Relaxed structures: Cu3P2O8

One point defect at a time was put into Cu3P2O8: O vacancy (2-fold site); P vacancy (site 1 of 2); H interstitial. The perfect cell has 26 atoms. Its lattice was held, and the atoms relaxed.

A neutral O vacancy (2-fold site) in Cu3P2O8 (R3), 26-atom cell, spin-polarized, not the ground state, relaxed in PBEsol (doubtful):
25
Lattice="-7.5552 0 0 3.7776 6.543 0 3.7776 2.181 -6.2206" pbc="T T T"
Cu 1.761 2.212 -6.208
Cu -2.589 4.003 -6.026
O -0.015 2.793 -5.671
P -0.37 4.24 -5.416
O 4.305 6.5 -5.43
O 0.386 7.374 -4.643
O 2.475 2.743 -4.496
O -2.603 3.246 -4.345
P -3.703 2.186 -3.939
O -0.297 4.638 -3.889
Cu 0.88 6.131 -3.194
O 2.548 7.074 -3.025
Cu 1.466 2.59 -2.909
Cu -1.929 4.279 -2.835
O 5.093 7.184 -2.75
O -3.762 2.03 -2.46
O -3.663 4.99 -2.283
P 3.781 6.57 -2.315
O 1.086 5.426 -1.419
O 0.734 2.923 -1.246
O -1.252 4.513 -1.084
O -0.153 0.268 -0.706
P 0.218 4.333 -0.669
Cu -3.469 4.926 -0.299
O -3.468 3.072 -0.071

A neutral P vacancy (site 1 of 2) in Cu3P2O8 (R3), 26-atom cell, spin-polarized, not the ground state, relaxed in PBEsol (doubtful):
25
Lattice="-7.5552 0 0 3.7776 6.543 0 3.7776 2.181 -6.2206" pbc="T T T"
O 0.715 5.282 -6.181
Cu 1.284 7.155 -6.058
Cu 1.523 2.152 -6.008
Cu -2.974 3.73 -5.99
O -0.226 2.971 -5.848
O 3.436 6.521 -5.452
P -0.193 4.42 -5.361
O -1.689 4.948 -5.238
O 2.132 2.873 -4.526
O -2.532 2.771 -4.325
O 0.464 7.187 -4.35
O -3.393 1.992 -3.771
O 0.146 4.486 -3.754
Cu -1.793 4.832 -3.245
Cu 1.12 2.709 -3.046
Cu 1.159 6.003 -3.016
O 3.936 5.15 -2.748
O 5.062 7.389 -2.676
O 2.487 7.236 -2.497
P 3.842 6.58 -2.197
O -1.349 4.792 -1.405
O 0.363 2.875 -1.237
O 1.13 5.256 -1.165
P -0.032 4.29 -0.7
O 3.896 6.493 -0.573

A neutral H interstitial in Cu3P2O8 (R3), 26-atom cell, spin-polarized, not the ground state, relaxed in r2SCAN:
27
Lattice="-7.5527 0 0 3.7764 6.5408 0 3.7764 2.1803 -6.2288" pbc="T T T"
Cu -2.786 3.882 -6.22
Cu 1.041 7.063 -6.227
Cu 5.634 8.606 -6.117
O 1.235 5.178 -5.902
O 0.133 2.912 -5.839
O -1.296 5.02 -5.802
P 0.032 4.37 -5.445
O 3.767 6.575 -5.442
O -2.582 3.103 -4.426
O 0.3 7.284 -4.419
O 2.484 2.694 -4.332
P -3.689 2.179 -3.899
O 0.06 4.389 -3.8
Cu -1.876 4.589 -3.193
Cu 0.918 2.701 -3.091
Cu 1.119 5.934 -3.134
O 3.89 5.14 -2.736
O 4.996 7.409 -2.678
O 2.447 7.228 -2.621
O -3.65 2.178 -2.337
P 3.789 6.581 -2.266
H -2.781 1.889 -1.995
O 0.203 2.936 -1.293
O -1.319 4.923 -1.332
O 1.173 5.249 -1.289
P 0.009 4.378 -0.69
O 3.815 6.545 -0.635

A neutral H interstitial in Cu3P2O8 (R3), 26-atom cell, spin-polarized, not the ground state, relaxed in PBEsol:
27
Lattice="-7.5552 0 0 3.7776 6.543 0 3.7776 2.181 -6.2206" pbc="T T T"
Cu 4.756 3.889 -6.218
Cu 1.032 7.072 -6.219
Cu 5.652 8.637 -6.114
O 1.248 5.194 -5.87
O 0.15 2.904 -5.825
O -1.297 5.019 -5.834
P 0.031 4.374 -5.444
O 3.765 6.585 -5.417
O -2.579 3.125 -4.435
O 0.3 7.282 -4.421
O 2.477 2.706 -4.306
P -3.685 2.184 -3.892
O 0.035 4.39 -3.782
Cu -1.886 4.555 -3.163
Cu 0.907 2.719 -3.08
Cu 1.093 5.928 -3.129
O 3.886 5.138 -2.735
O 4.986 7.429 -2.672
O 2.42 7.227 -2.616
O -3.581 2.167 -2.328
P 3.779 6.587 -2.265
H -2.696 1.78 -2.067
O 0.179 2.937 -1.29
O -1.329 4.952 -1.327
O 1.181 5.256 -1.284
P 0.003 4.39 -0.68
O 3.8 6.551 -0.62
